Relaxed surfaces of Bi2O2Se (I4/mmm)

Miller indices refer to the conventional cell with roughly a = 3.9 Å, c = 12.2 Å. A slab's termination, or an adsorbate's site, needn't be the most stable one. Unless it was free, the lattice is the bulk crystal's, which may come from another functional.

A (112) slab (12 Bi, 12 O and 6 Se atoms), relaxed in r2SCAN+D4:
30
Lattice="5.4877 0 0 0 6.6948 0 0 0 28.446" pbc="T T F"
Bi 0 4.016 7.674
O 1.311 2.318 8.024
O 4.176 2.318 8.024
Se 2.744 5.467 8.048
Bi 0 0.671 8.678
Bi 2.744 2.824 9.605
O 1.348 1.042 10.433
O 4.14 1.042 10.433
Se 0 4.44 10.387
Bi 2.744 6.082 11.079
Bi 0 1.629 12.254
Se 2.744 3.287 13.003
O 1.367 6.662 12.963
O 4.121 6.662 12.963
Bi 0 4.926 13.83
Bi 2.744 0.592 14.616
Se 0 2.23 15.443
O 1.377 5.55 15.483
O 4.111 5.55 15.483
Bi 2.744 3.889 16.192
Bi 0 6.13 17.367
O 1.396 4.475 18.013
O 4.092 4.475 18.013
Se 2.744 1.077 18.059
Bi 0 2.693 18.841
Bi 2.744 4.847 19.768
Se 0 0.051 20.398
O 1.433 3.2 20.422
O 4.055 3.2 20.422
Bi 2.744 1.501 20.772

A (101) slab (8 Bi, 8 O and 4 Se atoms), relaxed in r2SCAN+D4:
20
Lattice="3.8804 0 0 -1.9402 6.4075 0 0 0 28.1656" pbc="T T F"
Bi 1.94 0.543 7.378
O 0 1.809 7.527
Se 1.94 5.073 8.467
O 1.94 1.447 9.342
Bi 0 2.631 9.508
Bi 0 6.087 11.051
O 0 1.015 11.248
Se 1.94 4.02 12.243
O 1.94 0.506 13.136
Bi 0 1.75 13.379
Bi 0 5.19 14.786
O 0 0.027 15.03
Se 1.94 2.92 15.923
O 0 5.925 16.917
Bi 0 0.853 17.115
Bi 0 4.309 18.657
O 1.94 5.493 18.823
Se 1.94 1.867 19.698
O 0 5.131 20.638
Bi 1.94 6.396 20.787

A (103) slab (12 Bi, 12 O and 6 Se atoms), relaxed in r2SCAN+D4:
30
Lattice="3.8804 0 0 -1.9402 8.4363 0 0 0 29.9088" pbc="T T F"
O 1.94 2.113 7.257
Bi 0 8.338 7.818
Bi 0 2.937 8.115
Se 1.94 5.883 8.111
O 0 0.812 8.614
O 0 7.992 9.996
Bi 0 5.731 10.376
Se 1.94 3.056 10.589
Bi 0 0.418 11.008
O 1.94 6.656 11.458
O 0 5.261 12.906
Se 1.94 0.347 13.444
Bi 0 3.099 13.403
Bi 1.94 6.232 13.637
O 1.94 3.912 14.262
O 0 2.656 15.647
Bi 0 0.336 16.272
Bi 1.94 3.469 16.506
Se 0 6.221 16.465
O 1.94 1.306 17.003
O 1.94 8.348 18.451
Bi 1.94 6.15 18.901
Se 0 3.512 19.32
Bi 1.94 0.837 19.533
O 0 7.012 19.913
O 1.94 5.755 21.295
Se 0 0.685 21.798
Bi 1.94 3.631 21.794
Bi 0 6.666 22.091
O 0 4.455 22.652

A (219) slab (20 Bi, 20 O and 10 Se atoms), relaxed in r2SCAN+D4:
50
Lattice="8.6769 0 0 -2.6031 9.9134 0 0 0 24.6155" pbc="T T F"
O -1.05 7.37 7.275
Bi -0.079 9.414 7.368
Se 1.754 2.61 7.649
O 1.568 8.021 7.776
Bi 0.515 6.072 7.944
O 4.386 8.753 8.236
Bi 7.847 1.227 8.429
Se 6.976 4.008 8.626
Bi 5.924 7.435 8.885
O -1.702 9.403 8.854
O 3.458 0.187 9.257
Bi 4.093 2.667 9.306
Bi 2.689 8.703 9.586
Se 3.445 5.395 9.709
O 6.102 0.885 9.827
O 0.007 1.518 10.424
Bi 0.83 3.699 10.52
Se -0.006 6.793 10.566
Bi 1.851 0.132 10.828
O 2.607 2.244 10.955
O 5.174 2.917 11.493
Bi 6.061 4.981 11.547
Se 5.271 8.179 11.729
Bi 6.805 1.432 11.897
O -0.88 3.55 12.039
O 1.748 4.308 12.577
Bi 2.74 6.426 12.719
Se 1.67 9.593 12.887
Bi 3.484 2.877 13.069
O 4.371 4.941 13.123
O 6.938 5.614 13.661
Bi -0.983 7.726 13.787
Se 0.874 1.065 14.05
Bi 0.037 4.159 14.095
O 0.861 6.34 14.192
O 3.443 6.973 14.788
Se 6.099 2.463 14.906
Bi 4.253 9.069 15.029
Bi 5.452 5.191 15.309
O 6.087 7.671 15.358
Bi 3.621 0.423 15.73
O -0.034 8.369 15.761
Se 2.569 3.85 15.99
Bi 1.697 6.631 16.186
O 2.555 9.018 16.379
Bi 0.353 1.786 16.671
O 5.374 9.751 16.84
Se -0.886 5.248 16.967
Bi -1.656 8.357 17.247
O 1.918 0.488 17.34

A (118) slab (32 Bi, 32 O and 16 Se atoms), relaxed in r2SCAN+D4:
80
Lattice="10.9755 0 0 2.7439 12.56 0 0 0 25.1326" pbc="T T F"
Se 10.963 0.044 7.372
Bi 5.493 3.474 7.542
Bi 10.98 3.35 7.557
O 1.338 5.06 7.992
O 4.169 5.12 7.965
O 6.819 5.124 7.959
O 9.644 5.061 7.986
Bi 8.475 0.433 8.642
Se 10.93 10.262 8.647
Bi 2.528 0.459 8.696
Bi 10.975 6.63 8.671
Bi 5.495 6.71 8.676
Se 5.477 10.26 8.664
O 4.162 2.693 9.073
O 6.809 2.706 9.086
O 1.343 2.679 9.159
O 9.639 2.686 9.152
Bi 2.762 4.412 9.605
Bi 8.218 4.413 9.603
Se 2.748 7.761 9.887
Se 8.225 7.788 9.921
Bi 2.757 10.675 9.86
Bi 8.276 10.744 10.035
O 6.836 0.235 10.481
O 1.364 0.266 10.494
O 4.09 0.265 10.471
O 9.579 0.274 10.487
Bi 5.486 1.981 10.803
Bi 10.961 2.042 10.878
Se 5.491 5.451 11.142
Se 10.982 5.417 11.157
Bi 5.492 8.676 11.501
Bi 10.992 8.613 11.571
O 4.106 10.431 11.845
O 6.879 10.429 11.873
O 9.578 10.408 11.865
O 12.328 10.424 11.861
Bi 5.514 12.261 12.207
Bi 10.939 12.256 12.189
Se 2.726 2.97 12.574
Se 8.249 2.968 12.559
Bi 2.78 6.242 12.943
Bi 8.205 6.237 12.925
O 4.142 8.09 13.268
O 6.841 8.069 13.259
O 9.614 8.068 13.288
O 12.367 8.074 13.272
Bi 8.227 9.822 13.631
Bi 2.727 9.885 13.561
Se 5.484 0.487 13.991
Se 10.969 0.521 13.975
Bi 10.99 3.896 14.254
Bi 5.49 3.957 14.329
O 1.397 5.665 14.646
O 9.612 5.672 14.638
O 4.14 5.703 14.651
O 6.885 5.673 14.662
Bi 5.444 7.754 15.098
Se 5.494 10.71 15.212
Se 10.972 10.737 15.246
Bi 10.963 7.823 15.272
Bi 2.758 1.525 15.53
Bi 8.214 1.526 15.528
O 4.166 3.232 16.046
O 1.337 3.253 15.981
O 9.632 3.259 15.974
O 6.813 3.245 16.06
Bi 8.448 5.48 16.437
Bi 2.5 5.506 16.49
Se 2.789 8.236 16.485
Se 8.242 8.238 16.469
Bi 8.224 11.788 16.456
Bi 2.744 11.868 16.461
O 1.331 0.877 17.146
O 9.638 0.878 17.14
O 4.157 0.814 17.174
O 6.806 0.819 17.168
Bi 5.483 2.465 17.591
Bi 10.971 2.588 17.575
Se 10.988 5.894 17.761

A (217) slab (36 Bi, 36 O and 18 Se atoms), relaxed in r2SCAN+D4:
90
Lattice="8.6565 0 0 -1.7395 17.2664 0 0 0 25.5336" pbc="T T F"
Se 8.608 0.073 7.466
O 4.252 3.414 7.468
O 3.458 11.852 7.565
Bi 6.857 2.216 7.825
Bi 3.218 1.678 7.939
Bi 5.527 11.085 7.938
O 5.166 0.73 8.123
Bi 2.179 10.227 8.088
O 4.284 9.326 8.163
Se -0.012 12.105 8.492
Se 0.715 3.572 8.564
O 5.291 6.6 8.713
O 4.382 15.229 8.744
Bi 6.621 14.913 9.011
Bi 4.062 4.841 9.101
Bi 7.498 5.955 9.207
Bi 3.135 13.518 9.214
O 6.118 4.126 9.418
O 5.187 12.682 9.389
Se 1.68 7.247 9.705
Se 0.814 15.812 9.786
O 6.968 1.61 9.938
O 6.073 10.219 9.927
Bi 4.712 8.246 10.02
Bi 3.831 16.947 10.011
Bi 0.547 0.962 10.256
Bi -0.388 9.578 10.454
O 6.946 7.694 10.599
O 6.1 16.341 10.583
Se 3.478 2.137 10.704
Se 2.585 10.738 10.772
O 7.794 5.176 11.225
O 6.919 13.784 11.208
Bi 6.524 3.227 11.44
Bi 5.665 11.921 11.446
Bi 0.381 13.142 11.42
Bi 1.344 4.522 11.569
O -0.007 2.671 11.883
O -0.872 11.26 11.867
Se 3.51 14.253 12.059
Se 4.294 5.657 12.21
O 0.924 0.087 12.481
O 0.012 8.738 12.498
Bi 6.444 15.584 12.721
Bi 7.356 6.944 12.774
Bi 2.253 7.967 12.813
Bi 1.341 16.606 12.759
O 0.029 14.812 13.036
O 0.856 6.197 13.053
Se 6.143 0.627 13.324
Se 5.187 9.297 13.474
O 1.788 3.613 13.651
O 0.912 12.291 13.667
Bi 0.436 1.762 13.964
Bi 3.913 3.056 14.093
Bi -0.34 10.408 14.114
Bi 3.032 11.629 14.087
O 2.642 1.108 14.309
O 1.778 9.767 14.325
Se 6.959 4.147 14.829
Se 6.112 12.812 14.761
O 1.751 15.857 14.935
O 2.597 7.209 14.951
Bi 0.429 13.972 15.08
Bi 1.233 5.322 15.278
Bi 4.866 6.603 15.523
Bi 3.986 15.304 15.514
O 3.468 4.673 15.596
O 2.624 13.331 15.607
Se -0.774 7.738 15.748
Se -1.639 16.303 15.829
O 4.319 2.158 16.116
O 3.511 10.868 16.145
Bi 2.938 0.329 16.326
Bi 5.563 10.033 16.319
Bi 6.375 1.443 16.432
Bi 2.077 8.637 16.523
O 4.315 8.321 16.79
O 3.407 16.95 16.821
Se 1.065 2.712 16.97
Se 0.053 11.445 17.042
O 5.271 5.554 17.411
Bi 6.518 13.323 17.445
O 4.413 14.225 17.37
Bi 7.219 4.605 17.594
Bi 3.17 12.465 17.595
Bi 3.58 4.068 17.708
O 5.239 11.698 17.969
O 6.184 2.87 18.065
Se 1.829 6.211 18.068

A (215) slab (16 Bi, 16 O and 8 Se atoms), relaxed in r2SCAN+D4:
40
Lattice="8.6769 0 0 -4.3384 7.4909 0 0 0 25.0703" pbc="T T F"
O 5.911 4.521 7.22
Bi -1.307 3.019 7.485
Se 5.311 0.946 7.711
O -0.2 4.942 7.939
Bi -1.742 6.443 7.931
O 2.65 5.484 8.636
Se 1.676 2.145 8.923
Bi 4.263 4.011 8.854
Bi 3.26 7.488 9.314
O -3.425 5.982 9.354
Bi 0.924 4.785 9.798
O -0.949 6.59 9.99
Se -1.724 3.035 10.246
Bi 4.315 1.017 10.68
O 1.73 7.059 10.791
Bi -2.603 6.042 11.446
O 0.013 0.019 11.513
Se 3.538 4.058 11.728
O 2.594 0.528 12.181
Bi 0.897 2.021 12.166
O 5.215 1.026 12.889
Bi 2.574 7.025 12.904
Se -0.067 4.988 13.343
O -0.881 1.536 13.557
Bi 6.074 3.003 13.624
O 1.741 1.986 14.279
Bi 3.495 0.537 14.39
Se -3.482 6.011 14.824
O 4.419 2.456 15.081
Bi 2.547 4.261 15.272
O 6.896 3.063 15.716
Bi 0.21 1.557 15.756
Se 1.795 6.901 16.147
Bi -0.792 5.035 16.216
O 0.821 3.562 16.434
Bi 5.213 2.603 17.139
O 3.671 4.103 17.131
Se 2.498 0.608 17.359
Bi 4.778 6.026 17.585
O -2.44 4.524 17.85

A (211) slab (12 Bi, 12 O and 6 Se atoms), relaxed in r2SCAN+D4:
30
Lattice="6.6948 0 0 -3.3737 7.9941 0 0 0 25.2739" pbc="T T F"
Bi 4.407 1.845 7.742
O 0.382 7.658 8
Se 4.443 4.625 8.446
O 2.549 1.917 8.757
Bi 1.932 6.373 9.234
Bi -1.348 7.818 9.263
O 1.188 4.345 9.701
Se 5.773 1.388 9.99
O 0.082 6.626 10.504
Bi 2.802 3.21 10.601
Bi -0.531 4.451 11.072
O 2.256 0.872 11.302
Se 3.273 6.136 11.764
O 1.102 3.245 12.215
Bi 0.489 7.779 12.47
Bi 0.583 1.15 12.804
O -0.03 5.683 13.059
Se 4.494 2.792 13.51
O 2.19 0.062 13.972
Bi 1.603 4.478 14.202
Bi -1.73 5.719 14.673
O 0.99 2.303 14.77
Se 1.994 7.54 15.283
O -0.116 4.583 15.573
Bi 2.42 1.11 16.011
Bi -0.86 2.555 16.04
O -1.477 7.012 16.517
Se 3.324 4.303 16.827
O 0.69 1.271 17.274
Bi 3.359 7.084 17.532
